Relaxed structures from a DFT study of interstitial O in a stack of amorphous Al2O3 between Ru(0001) electrodes

They can include metastable forms and reference structures, such as a clean host or a free molecule. Learned potentials proposed many of the starting structures, and made any amorphous part.

A periodic cell (Al56O85Ru75), relaxed in r2SCAN:
216
Lattice="9.7515 0 0 0.3751 9.7442 0 0.039 -0.5959 27.3026" pbc="T T T"
Ru 6.671 3.617 0.004
Ru 4.79 5.556 0.024
Ru 7.501 6.274 0.01
Ru 2.958 7.557 0.044
Ru 8.218 8.87 0.03
Ru 3.346 0.395 0.062
Ru 5.971 1.023 0.093
Ru 8.592 1.716 0.097
Ru 1.427 2.375 0.055
Ru 4.029 2.961 0.056
Ru 9.363 4.268 0.121
Ru 2.18 5.012 0.086
Ru 0.343 6.853 0.074
Ru 5.532 8.206 0.068
Ru 4.819 -0.047 2.109
Ru 7.451 0.595 2.112
Ru 0.33 1.242 2.109
Ru 2.956 1.918 2.141
Ru 5.564 2.582 2.117
Ru 8.169 3.212 2.124
Ru 3.693 4.492 2.122
Ru 6.334 5.161 2.06
Ru 8.948 5.829 2.118
Ru 1.818 6.473 2.124
Ru 4.44 7.092 2.11
Ru 7.079 7.752 2.082
Ru 9.708 8.405 2.099
Ru 2.566 9.069 2.081
Ru 1.062 3.855 2.172
Ru 8.579 1.698 4.25
Ru 6.695 3.65 4.247
Ru 4.834 5.599 4.238
Ru 2.951 7.563 4.236
Ru 5.573 8.188 4.244
Ru 3.311 0.4 4.252
Ru 5.956 1.054 4.258
Ru 1.459 2.334 4.282
Ru 4.074 2.995 4.257
Ru 9.313 4.301 4.267
Ru 2.203 4.945 4.267
Ru 7.444 6.245 4.262
Ru 0.305 6.901 4.256
Ru 8.209 8.845 4.25
Ru 1.075 9.489 4.267
Ru 4.809 -0.04 6.355
Ru 7.439 0.624 6.389
Ru 0.311 1.259 6.417
Ru 2.945 1.905 6.434
Ru 5.588 2.558 6.375
Ru 8.203 3.211 6.414
Ru 1.056 3.86 6.421
Ru 3.697 4.518 6.386
Ru 6.314 5.153 6.367
Ru 8.953 5.807 6.401
Ru 1.803 6.477 6.363
Ru 4.442 7.096 6.395
Ru 7.061 7.744 6.42
Ru 9.698 8.399 6.412
Ru 2.563 9.067 6.417
Ru 5.893 1.011 8.438
Ru 4.076 3.026 8.43
Ru 6.664 3.639 8.429
Ru 2.216 4.971 8.438
Ru 4.816 5.626 8.439
Ru 2.904 7.499 8.439
Ru 8.208 8.82 8.439
Ru 3.313 0.374 8.481
Ru 8.575 1.634 8.461
Ru 1.47 2.328 8.492
Ru 9.335 4.326 8.5
Ru 7.456 6.242 8.456
Ru 0.314 6.89 8.478
Ru 5.54 8.187 8.464
Ru 1.103 9.476 8.452
O 4.776 -0.057 9.951
O 6.264 3.373 10.32
O 8.658 1.107 10.491
Al 2.697 4.017 10.668
Al 7.837 7.207 10.809
O 1.573 2.507 11.032
Al 9.542 2.483 11.099
O 8.942 4.185 11.096
O 7.293 8.795 11.346
Al 7.121 4.433 11.364
O 6.594 6.121 11.637
Al 5.265 -0.069 11.671
O 4 3.635 11.882
Al 7.889 0.476 11.979
O 1.88 5.043 11.957
O 9.096 6.769 12.141
Al 9.916 5.21 12.201
O 3.935 1.047 12.433
O 6.331 1.208 12.367
Al 2.355 1.794 12.445
Al 5.345 2.667 12.741
O 9.135 1.954 12.773
O 4.943 8.442 12.774
O 6.907 3.651 12.922
Al 5.698 6.838 13.004
O 1.626 0.353 13.175
Al 3.123 4.561 13.24
O 9.016 9.237 13.29
O 4.284 5.94 13.462
Al 8.755 7.572 13.728
Al 3.671 9.444 13.665
O 2.362 2.92 13.772
O 9.477 4.493 13.784
Al 9.753 0.668 14.007
Al 8.185 3.203 14.149
O 7.052 7.198 14.208
O 4.846 3.196 14.4
O 2.354 5.229 14.747
O 10.014 6.996 14.87
O 3.272 8.167 14.925
O 8.55 1.633 15.088
Al 0.643 5.22 15.121
O 3.693 0.726 15.168
Al 3.337 2.493 15.226
Al 3.634 6.397 15.18
O 0.568 -0.146 15.534
O 7.353 4.011 15.586
O 5.273 5.943 15.811
Al 5.563 4.136 15.868
Al 6.644 7.302 15.986
Al 1.216 7.91 16.086
Al 7.743 0.697 16.434
O 1.877 2.316 16.388
O 7.954 8.648 16.391
Al 3.85 9.194 16.356
O 3.975 3.538 16.608
O 9.797 4.761 16.618
O 2.571 6.806 16.735
Al 0.897 0.979 16.846
O 6.231 1.415 16.796
O 5.304 8.346 16.86
Al 8.145 4.596 17.121
O 7.526 6.346 17.311
O 2.136 -0.189 17.577
O 9.085 1.176 17.717
O 0.459 8.009 17.7
Al 2.68 3.089 17.784
O 6.174 3.982 17.805
Al 5.62 2.267 18.121
Al 8.512 7.677 18.081
Al 2.968 6.255 18.331
Al 5.633 7.869 18.531
O 3.897 1.96 18.632
O 4.71 6.351 18.578
O 8.651 3.946 18.784
O 2.535 4.637 18.784
O 1.263 2.548 18.957
O 7.211 8.573 18.98
Al 1.53 8.742 18.964
Al 9.238 2.268 19.146
Al 5.605 4.982 19.15
O 6.568 1.658 19.578
O 2.539 7.418 19.565
O 9.026 6.784 19.73
O 4.896 8.897 19.734
Al 1.649 3.87 20.108
O 10.035 9.142 20.125
Al 6.111 -0.003 20.228
Al 3.388 1.463 20.244
Al 8.481 5.127 20.18
O 6.725 5.871 20.152
O 4.959 3.866 20.277
O 2.23 0.142 20.464
Al 3.566 8.217 20.814
O 9.431 1.82 20.938
Al 6.152 2.84 20.911
Al 8.891 8.039 21.03
O 2.657 2.864 21.143
O 7.698 3.774 21.082
O 0.499 4.745 21.116
O 4.803 1.044 21.274
O 7.236 -0.466 21.524
Al 0.694 0.354 21.535
Al 6.285 6.203 21.841
O 4.869 7.291 21.812
Al 8.392 2.595 22.195
O 7.954 6.754 22.268
O 2.577 8.054 22.309
O 9.871 8.762 22.544
O 6.454 2.391 22.59
Al 2.623 2.715 22.881
Al 0.58 4.795 22.905
O 1.627 1.263 23.014
Al 5.002 0.944 23.055
O 5.955 5.065 23.152
Al 7.897 -0.216 23.259
O 9.049 3.756 23.427
Al 4.113 7.737 23.41
O 8.619 1.353 23.483
O 4.187 2.439 23.591
O 2.103 4.223 23.588
Al 1.435 7.758 23.643
O 3.761 -0.224 23.708
O 0.388 6.324 23.718
O 6.271 0.209 23.946
Al 5.645 3.453 23.899
Al 8.446 6.683 23.995
O 2.953 6.744 24.358
O 5.61 7.441 24.395
Al 2.265 0.402 24.465
O 8.256 8.298 24.62
Al 8.493 2.622 24.718
Al 5.923 5.804 24.909
Al 2.876 5.112 25.043
O 1.494 8.94 24.96
O 4.632 4.592 25.119
O 6.836 3.007 25.153
O 7.651 5.686 25.16
Al 6.556 8.748 25.212
O 2.856 1.291 25.865
O 9.702 2.251 25.881
Ru 1.124 8.832 27.255

A periodic cell (Al56O85Ru75), relaxed in r2SCAN:
216
Lattice="9.7515 0 0 0.3751 9.7442 0 0.039 -0.5959 27.3026" pbc="T T T"
Ru 3.384 0.432 0.05
Ru 8.62 1.717 0.007
Ru 4.072 2.958 0.047
Ru 9.417 4.277 0.004
Ru 4.818 5.582 0.004
Ru 0.433 6.833 0.033
Ru 3.035 7.593 0.04
Ru 6.006 1.036 0.066
Ru 1.489 2.333 0.071
Ru 5.585 8.205 0.063
Ru 2.205 4.98 0.16
Ru 8.236 3.214 2.03
Ru 6.371 5.175 2.036
Ru 4.866 -0.039 2.09
Ru 7.502 0.607 2.083
Ru 0.355 1.249 2.079
Ru 2.99 1.927 2.139
Ru 5.61 2.581 2.094
Ru 1.096 3.839 2.143
Ru 3.764 4.491 2.139
Ru 8.989 5.819 2.081
Ru 1.87 6.492 2.138
Ru 4.482 7.093 2.1
Ru 7.128 7.758 2.061
Ru 9.745 8.408 2.057
Ru 2.599 9.07 2.074
Ru 3.359 0.401 4.235
Ru 5.994 1.055 4.229
Ru 8.617 1.707 4.218
Ru 4.119 2.998 4.25
Ru 6.749 3.65 4.218
Ru 9.349 4.296 4.237
Ru 4.879 5.601 4.235
Ru 7.489 6.244 4.233
Ru 0.34 6.903 4.232
Ru 2.997 7.571 4.226
Ru 5.619 8.192 4.23
Ru 8.254 8.846 4.221
Ru 1.112 9.492 4.245
Ru 1.49 2.336 4.264
Ru 2.24 4.942 4.253
Ru 4.854 -0.035 6.337
Ru 6.362 5.153 6.35
Ru 1.845 6.475 6.346
Ru 7.479 0.627 6.367
Ru 0.349 1.26 6.396
Ru 2.984 1.904 6.422
Ru 5.636 2.558 6.358
Ru 8.247 3.21 6.39
Ru 1.094 3.859 6.402
Ru 3.737 4.516 6.375
Ru 8.99 5.806 6.378
Ru 4.487 7.1 6.38
Ru 7.104 7.746 6.397
Ru 9.74 8.402 6.386
Ru 2.603 9.071 6.397
Ru 5.933 1.008 8.42
Ru 8.611 1.633 8.447
Ru 4.122 3.025 8.419
Ru 6.708 3.643 8.41
Ru 2.259 4.968 8.43
Ru 4.857 5.628 8.422
Ru 7.498 6.248 8.437
Ru 2.944 7.5 8.418
Ru 5.581 8.193 8.447
Ru 8.254 8.817 8.417
Ru 1.141 9.474 8.434
Ru 3.352 0.374 8.461
Ru 1.502 2.33 8.473
Ru 9.369 4.329 8.477
Ru 0.357 6.887 8.454
O 4.8 -0.048 9.941
O 6.246 3.405 10.29
O 8.646 1.123 10.486
Al 2.685 4.017 10.673
Al 7.823 7.206 10.815
O 1.565 2.505 11.036
Al 9.534 2.486 11.114
O 8.926 4.183 11.108
Al 7.102 4.431 11.371
O 7.288 8.795 11.352
O 6.577 6.121 11.642
Al 5.259 -0.069 11.67
O 3.987 3.639 11.889
Al 7.883 0.481 11.981
O 1.858 5.04 11.957
Al 9.895 5.206 12.219
O 9.078 6.766 12.154
O 3.925 1.052 12.441
O 6.32 1.211 12.36
Al 2.341 1.795 12.456
O 9.123 1.947 12.78
Al 5.32 2.657 12.759
O 4.927 8.444 12.77
O 6.886 3.646 12.925
Al 5.679 6.838 13.012
O 1.613 0.355 13.191
Al 3.097 4.568 13.245
O 9.002 9.237 13.298
O 4.265 5.938 13.471
Al 8.732 7.574 13.738
Al 3.66 9.445 13.676
O 2.348 2.927 13.778
O 9.455 4.49 13.803
Al 9.735 0.667 14.023
Al 8.157 3.205 14.167
O 7.029 7.201 14.22
O 4.834 3.184 14.417
O 2.319 5.242 14.745
O 9.978 6.996 14.894
O 3.265 8.169 14.932
O 8.521 1.632 15.098
Al 0.613 5.221 15.147
O 3.675 0.729 15.178
Al 3.314 2.495 15.236
Al 3.608 6.399 15.191
O 0.538 -0.144 15.554
O 7.329 4.017 15.599
O 5.248 5.947 15.823
Al 5.534 4.138 15.883
Al 6.62 7.302 16.002
Al 1.176 7.912 16.113
O 1.848 2.309 16.391
O 7.923 8.646 16.416
Al 3.823 9.198 16.367
Al 7.716 0.695 16.452
O 3.926 3.565 16.604
O 9.766 4.759 16.647
O 2.539 6.806 16.744
O 6.209 1.419 16.821
Al 0.861 0.984 16.873
O 5.278 8.349 16.873
Al 8.11 4.591 17.148
O 7.495 6.346 17.338
O 2.105 -0.193 17.587
O 9.043 1.169 17.739
O 0.427 8.006 17.726
Al 2.648 3.086 17.786
O 6.139 3.986 17.801
Al 8.484 7.671 18.116
Al 5.611 2.271 18.152
Al 2.937 6.248 18.34
Al 5.604 7.874 18.542
O 3.879 1.951 18.615
O 4.681 6.353 18.6
O 8.581 3.931 18.826
O 2.507 4.626 18.792
O 1.196 2.54 18.951
O 7.182 8.566 19.019
Al 1.502 8.747 18.986
Al 9.172 2.247 19.195
Al 5.584 4.981 19.157
O 6.585 1.662 19.602
O 2.503 7.409 19.574
O 4.859 8.913 19.728
O 8.996 6.789 19.767
Al 1.609 3.849 20.102
O 9.995 9.153 20.138
Al 3.392 1.418 20.218
Al 8.466 5.124 20.223
O 6.7 5.851 20.175
Al 6.093 0.001 20.261
O 4.981 3.826 20.269
O 2.191 0.134 20.439
Al 3.535 8.214 20.809
Al 6.209 2.861 20.93
O 9.376 1.822 21.018
O 2.653 2.825 21.078
O 0.464 4.722 21.115
Al 8.849 8.06 21.06
O 7.721 3.802 21.2
O 4.781 1.005 21.282
Al 0.671 0.366 21.535
O 7.218 -0.431 21.569
O 4.828 7.29 21.804
Al 6.246 6.206 21.856
O 7.897 6.782 22.284
O 2.551 8.088 22.308
Al 8.385 2.604 22.354
O 6.443 2.357 22.606
O 9.845 8.816 22.569
Al 2.623 2.705 22.806
Al 0.55 4.79 22.906
O 1.61 1.274 22.994
Al 5.002 0.935 23.057
O 5.891 5.055 23.153
Al 7.901 -0.174 23.327
O 2.161 4.271 23.393
Al 4.086 7.759 23.406
O 4.16 2.429 23.562
O 9.088 3.744 23.57
O 0.359 6.367 23.615
Al 1.396 7.802 23.631
O 3.748 -0.214 23.723
O 8.612 1.385 23.686
Al 5.591 3.447 23.877
O 6.25 0.203 23.978
Al 8.427 6.685 23.994
O 2.912 6.81 24.38
O 5.587 7.422 24.365
Al 2.251 0.431 24.453
O 8.249 8.293 24.654
Al 2.768 5.143 24.871
Al 5.868 5.784 24.915
Al 8.483 2.646 24.993
O 1.481 8.971 24.962
O 6.748 3.067 25.145
O 4.496 4.614 25.11
O 7.61 5.699 25.149
Al 6.526 8.712 25.206
O 2.814 1.38 25.813
O 1.226 4.91 25.779
Ru 1.161 8.879 27.235
Ru 6.744 3.028 27.276
Ru 7.552 5.683 27.285
Ru 8.301 8.286 27.295

A periodic cell (Al56O85Ru75), relaxed in r2SCAN:
216
Lattice="9.7515 0 0 0.3751 9.7442 0 0.039 -0.5959 27.3026" pbc="T T T"
Ru 8.537 1.635 0.044
Ru 4.781 5.511 0.033
Ru 7.478 6.22 -0.001
Ru 8.202 8.808 0.015
Ru 3.311 0.344 0.059
Ru 5.938 0.977 0.095
Ru 1.413 2.304 0.079
Ru 3.988 2.893 0.064
Ru 9.287 4.158 0.065
Ru 0.307 6.789 0.066
Ru 2.931 7.487 0.075
Ru 5.49 8.153 0.063
Ru 2.144 4.89 0.163
Ru 7.424 0.544 2.105
Ru 0.284 1.193 2.096
Ru 5.533 2.524 2.114
Ru 8.152 3.145 2.083
Ru 3.671 4.43 2.135
Ru 6.306 5.108 2.061
Ru 8.914 5.749 2.113
Ru 4.414 7.036 2.111
Ru 7.05 7.695 2.075
Ru 9.674 8.338 2.079
Ru 2.538 9.005 2.09
Ru 5.164 9.645 2.108
Ru 2.914 1.857 2.155
Ru 1.02 3.783 2.16
Ru 1.777 6.413 2.186
Ru 3.283 0.338 4.247
Ru 5.922 1 4.248
Ru 8.548 1.644 4.243
Ru 6.673 3.592 4.234
Ru 7.416 6.19 4.248
Ru 2.92 7.507 4.246
Ru 5.547 8.132 4.239
Ru 8.177 8.786 4.239
Ru 1.419 2.279 4.28
Ru 4.047 2.939 4.257
Ru 9.278 4.235 4.277
Ru 2.169 4.884 4.281
Ru 4.808 5.538 4.255
Ru 10.022 6.846 4.264
Ru 1.039 9.439 4.275
Ru 4.783 -0.093 6.35
Ru 7.411 0.57 6.386
Ru 0.283 1.208 6.421
Ru 2.915 1.848 6.437
Ru 5.563 2.505 6.375
Ru 8.171 3.154 6.416
Ru 1.025 3.798 6.418
Ru 3.669 4.459 6.389
Ru 6.292 5.097 6.373
Ru 8.916 5.752 6.401
Ru 1.773 6.42 6.373
Ru 4.417 7.045 6.397
Ru 7.035 7.689 6.416
Ru 9.667 8.349 6.412
Ru 2.534 9.014 6.418
Ru 5.866 0.956 8.429
Ru 4.046 2.97 8.425
Ru 6.637 3.585 8.438
Ru 2.194 4.916 8.433
Ru 4.787 5.573 8.443
Ru 2.875 7.447 8.437
Ru 8.186 8.765 8.438
Ru 3.29 0.323 8.479
Ru 8.549 1.583 8.464
Ru 1.449 2.279 8.494
Ru 9.307 4.279 8.502
Ru 7.428 6.198 8.455
Ru 0.283 6.841 8.476
Ru 5.515 8.138 8.463
Ru 1.074 9.423 8.458
O 4.762 -0.096 9.95
O 6.276 3.379 10.34
O 8.664 1.125 10.499
Al 2.702 4.025 10.669
Al 7.858 7.221 10.813
O 1.574 2.517 11.033
Al 9.545 2.497 11.115
O 8.954 4.201 11.098
O 7.303 8.809 11.339
Al 7.135 4.448 11.37
O 6.613 6.137 11.637
Al 5.269 -0.059 11.666
O 4.008 3.653 11.878
O 1.887 5.059 11.948
Al 7.891 0.49 11.982
O 9.116 6.788 12.145
Al 9.927 5.224 12.21
O 3.935 1.055 12.415
O 6.333 1.221 12.36
Al 2.362 1.811 12.446
Al 5.359 2.688 12.735
O 9.137 1.975 12.784
O 4.959 8.457 12.781
O 6.923 3.67 12.927
Al 5.717 6.854 13.01
O 1.63 0.375 13.179
Al 3.126 4.587 13.233
O 9.022 9.259 13.293
O 4.299 5.954 13.458
Al 3.305 -0.28 13.658
Al 8.779 7.593 13.733
O 2.376 2.946 13.765
O 9.487 4.517 13.797
Al 9.756 0.692 14.012
Al 8.194 3.228 14.165
O 7.078 7.216 14.205
O 4.87 3.205 14.396
O 2.352 5.267 14.729
O 10.026 7.024 14.887
O 3.28 8.193 14.92
O 8.567 1.662 15.108
Al 0.649 5.249 15.14
O 3.71 0.758 15.152
Al 3.351 2.526 15.219
Al 3.644 6.419 15.176
O 0.562 -0.118 15.534
O 7.363 4.041 15.594
O 5.293 5.979 15.799
Al 5.569 4.172 15.86
Al 6.673 7.324 15.982
Al 1.244 7.946 16.094
Al 3.878 9.226 16.338
O 1.891 2.35 16.381
O 7.977 8.666 16.407
Al 7.776 0.713 16.46
O 3.955 3.624 16.569
O 9.801 4.783 16.64
O 2.592 6.822 16.727
Al 0.911 1.015 16.836
O 6.267 1.434 16.829
O 5.337 8.378 16.83
Al 8.146 4.609 17.144
O 7.535 6.372 17.331
O 2.153 -0.17 17.527
O 0.484 8.034 17.709
O 9.12 1.189 17.753
Al 2.688 3.153 17.766
O 6.173 4.018 17.794
Al 5.665 2.303 18.145
Al 8.545 7.687 18.106
Al 3.008 6.307 18.327
Al 5.681 7.921 18.498
O 3.93 2.037 18.593
O 4.753 6.404 18.586
O 8.62 3.945 18.82
O 2.585 4.69 18.795
O 1.262 2.629 18.95
O 7.254 8.596 19.013
Al 1.553 8.81 18.952
Al 9.263 2.273 19.213
Al 5.621 5.015 19.15
O 2.574 7.481 19.539
O 6.609 1.699 19.606
O 4.926 8.994 19.637
O 9.03 6.805 19.759
Al 1.678 3.923 20.103
Al 6.13 0.042 20.247
Al 3.441 1.538 20.201
Al 8.509 5.143 20.211
O 6.744 5.859 20.186
O 10.072 9.132 20.155
O 2.237 0.253 20.273
O 5.028 3.862 20.276
Al 3.596 8.363 20.715
Al 6.282 2.917 20.919
O 9.463 1.802 21.023
Al 8.87 8.094 21.046
O 2.699 2.909 21.113
O 0.518 4.775 21.112
O 7.806 3.803 21.195
O 4.776 1.01 21.284
Al 0.819 0.278 21.544
O 7.248 -0.387 21.557
O 4.872 7.415 21.726
Al 6.272 6.274 21.842
O 2.507 8.436 22.162
Al 8.463 2.583 22.342
O 7.92 6.828 22.291
O 6.471 2.389 22.591
O 9.836 8.812 22.58
Al 2.64 2.714 22.836
Al 0.549 4.815 22.893
Al 5.057 1.013 23.049
O 1.643 1.288 23.009
O 5.895 5.118 23.131
Al 7.936 -0.146 23.335
Al 4.202 7.898 23.312
O 2.096 4.224 23.503
Al 1.454 7.819 23.508
O 4.197 2.498 23.571
O 9.089 3.778 23.552
O 0.396 6.382 23.625
O 3.804 -0.134 23.737
O 8.645 1.414 23.722
Al 5.643 3.502 23.859
O 2.997 6.791 23.885
O 6.285 0.236 23.964
Al 8.466 6.735 24.002
O 5.616 7.482 24.348
Al 2.265 0.414 24.455
Al 2.93 5.27 24.674
O 8.265 8.329 24.682
Al 5.909 5.852 24.916
O 1.569 8.88 24.924
Al 8.507 2.729 24.995
O 6.757 3.085 25.145
O 4.548 4.69 25.118
O 7.638 5.724 25.137
Al 6.544 8.77 25.218
O 2.786 1.332 25.851
O 1.858 5.674 25.977
Ru 6.692 2.973 27.285
Ru 1.086 8.845 27.27

A periodic cell (Al56O85Ru75), relaxed in r2SCAN:
216
Lattice="9.7515 0 0 0.3751 9.7442 0 0.039 -0.5959 27.3026" pbc="T T T"
Ru 3.341 0.378 0.039
Ru 8.573 1.746 0.034
Ru 1.397 2.381 0.012
Ru 4.023 2.95 0.035
Ru 6.636 3.607 0.007
Ru 4.786 5.549 0.01
Ru 7.486 6.27 0.005
Ru 2.947 7.55 0.012
Ru 5.535 8.184 0.048
Ru 8.21 8.855 0.008
Ru 5.958 1.013 0.07
Ru 9.366 4.24 0.114
Ru 2.167 4.995 0.069
Ru 0.326 6.84 0.052
Ru 7.444 0.589 2.091
Ru 0.306 1.235 2.06
Ru 2.931 1.908 2.104
Ru 5.547 2.565 2.108
Ru 8.156 3.196 2.114
Ru 3.683 4.486 2.104
Ru 6.323 5.152 2.051
Ru 8.947 5.825 2.123
Ru 1.805 6.46 2.105
Ru 4.427 7.084 2.088
Ru 7.066 7.747 2.067
Ru 9.699 8.396 2.074
Ru 2.553 9.06 2.054
Ru 5.186 9.687 2.086
Ru 1.065 3.848 2.18
Ru 3.301 0.394 4.228
Ru 5.949 1.044 4.243
Ru 8.57 1.685 4.231
Ru 4.061 2.98 4.238
Ru 6.682 3.64 4.239
Ru 4.825 5.593 4.221
Ru 7.434 6.237 4.248
Ru 0.3 6.896 4.243
Ru 2.939 7.555 4.215
Ru 5.562 8.179 4.227
Ru 8.201 8.84 4.233
Ru 1.065 9.489 4.244
Ru 1.447 2.32 4.264
Ru 9.304 4.29 4.254
Ru 2.195 4.941 4.255
Ru 4.799 -0.048 6.337
Ru 1.794 6.47 6.347
Ru 7.431 0.617 6.377
Ru 0.302 1.252 6.403
Ru 2.934 1.896 6.417
Ru 5.577 2.552 6.36
Ru 8.194 3.203 6.397
Ru 1.047 3.853 6.406
Ru 3.688 4.511 6.37
Ru 6.305 5.147 6.351
Ru 8.942 5.8 6.387
Ru 4.432 7.089 6.378
Ru 7.053 7.736 6.405
Ru 9.689 8.393 6.397
Ru 2.553 9.06 6.4
Ru 5.883 1.003 8.419
Ru 8.568 1.629 8.449
Ru 4.065 3.02 8.411
Ru 6.659 3.635 8.415
Ru 2.212 4.963 8.427
Ru 4.807 5.619 8.424
Ru 7.45 6.24 8.443
Ru 2.895 7.493 8.423
Ru 5.532 8.183 8.447
Ru 8.198 8.813 8.428
Ru 1.094 9.472 8.437
Ru 3.31 0.367 8.462
Ru 1.467 2.323 8.478
Ru 9.327 4.321 8.484
Ru 0.306 6.885 8.466
O 4.779 -0.058 9.936
O 6.305 3.4 10.307
O 8.677 1.135 10.473
Al 2.721 4.022 10.671
Al 7.87 7.219 10.823
O 1.6 2.507 11.018
Al 9.568 2.498 11.104
O 8.965 4.2 11.098
O 7.327 8.82 11.313
Al 7.145 4.443 11.381
O 6.62 6.135 11.635
Al 5.287 -0.054 11.656
O 4.037 3.661 11.87
O 1.897 5.049 11.947
Al 7.92 0.498 11.978
Al 9.936 5.219 12.218
O 9.117 6.78 12.16
O 6.353 1.223 12.345
O 3.958 1.064 12.427
Al 2.367 1.79 12.446
O 9.169 1.949 12.76
Al 5.357 2.671 12.751
O 4.97 8.456 12.754
O 6.928 3.656 12.929
Al 5.713 6.849 13.009
O 1.651 0.352 13.185
Al 3.147 4.577 13.238
O 9.032 9.246 13.289
O 4.302 5.952 13.464
Al 3.33 -0.295 13.676
O 2.389 2.937 13.751
O 9.491 4.507 13.799
Al 8.766 7.589 13.754
Al 9.772 0.674 14.018
Al 8.19 3.228 14.178
O 7.059 7.211 14.212
O 4.868 3.205 14.402
O 2.362 5.252 14.733
O 10.009 7.019 14.913
O 3.331 8.177 14.93
O 8.542 1.645 15.066
Al 0.661 5.246 15.138
O 3.722 0.738 15.167
Al 3.351 2.503 15.216
Al 3.636 6.414 15.198
O 0.579 -0.128 15.552
O 7.359 4.032 15.611
O 5.275 5.955 15.824
Al 5.564 4.147 15.896
Al 6.641 7.324 15.996
Al 1.174 7.94 16.165
Al 7.751 0.714 16.427
O 1.898 2.32 16.352
O 7.961 8.666 16.38
Al 3.855 9.212 16.368
O 3.964 3.567 16.588
O 9.816 4.771 16.63
O 2.531 6.822 16.747
O 6.243 1.43 16.806
Al 0.926 0.998 16.873
O 5.304 8.353 16.877
Al 8.161 4.639 17.129
O 7.537 6.37 17.304
O 2.15 -0.173 17.6
O 9.079 1.211 17.686
Al 2.698 3.099 17.767
O 6.136 3.976 17.83
O 0.444 8.106 17.778
Al 8.497 7.71 18.101
Al 5.641 2.248 18.154
Al 2.901 6.272 18.363
Al 5.602 7.858 18.549
O 3.917 1.967 18.646
O 4.655 6.355 18.592
O 8.633 3.984 18.788
O 2.529 4.63 18.799
O 1.286 2.534 18.851
O 7.175 8.584 18.972
Al 9.26 2.323 19.08
Al 1.513 8.839 19.095
Al 5.554 4.981 19.162
O 6.565 1.644 19.627
O 2.475 7.425 19.609
O 9.027 6.795 19.712
O 4.859 8.89 19.75
Al 1.619 3.803 20.092
O 6.713 5.887 20.104
Al 3.38 1.385 20.236
Al 8.473 5.151 20.201
O 9.933 9.248 20.212
Al 6.098 -0.039 20.263
O 4.978 3.893 20.357
O 2.165 0.114 20.47
O 9.543 2.075 20.834
Al 3.541 8.196 20.845
Al 6.19 2.856 20.936
Al 8.9 7.987 21.043
O 2.666 2.818 21.108
O 7.69 3.831 21.15
O 0.541 4.787 21.092
O 4.788 0.986 21.31
O 7.535 9.116 21.562
Al 0.468 0.519 21.674
Al 6.281 6.124 21.814
O 4.889 7.239 21.816
Al 8.423 2.61 22.235
O 7.983 6.597 22.229
O 2.647 8.01 22.379
O 6.503 2.347 22.608
O 9.857 8.475 22.566
Al 2.679 2.678 22.843
O 8.901 1.088 22.94
Al 0.653 4.78 22.855
O 1.721 1.227 23.018
Al 5.067 0.893 23.072
Al 7.932 -0.295 23.236
O 5.937 5.015 23.157
O 9.112 3.759 23.436
Al 4.162 7.679 23.429
O 2.174 4.2 23.541
O 4.215 2.378 23.602
Al 1.457 7.71 23.652
O 3.86 -0.285 23.785
O 0.462 6.228 23.808
Al 5.631 3.407 23.878
Al 8.52 6.658 23.913
O 6.376 0.238 23.995
Al 2.32 0.355 24.449
O 2.999 6.735 24.442
O 5.693 7.369 24.39
O 8.257 8.216 24.633
Al 5.972 5.728 24.915
Al 2.881 5.073 25.025
O 7.778 5.494 25.028
O 1.512 8.922 24.957
Al 8.428 3.677 25.077
O 4.623 4.57 25.131
O 6.79 3.058 25.163
Al 6.575 8.718 25.198
O 9.478 2.353 25.806
O 2.85 1.27 25.867
Ru 1.115 8.827 27.227
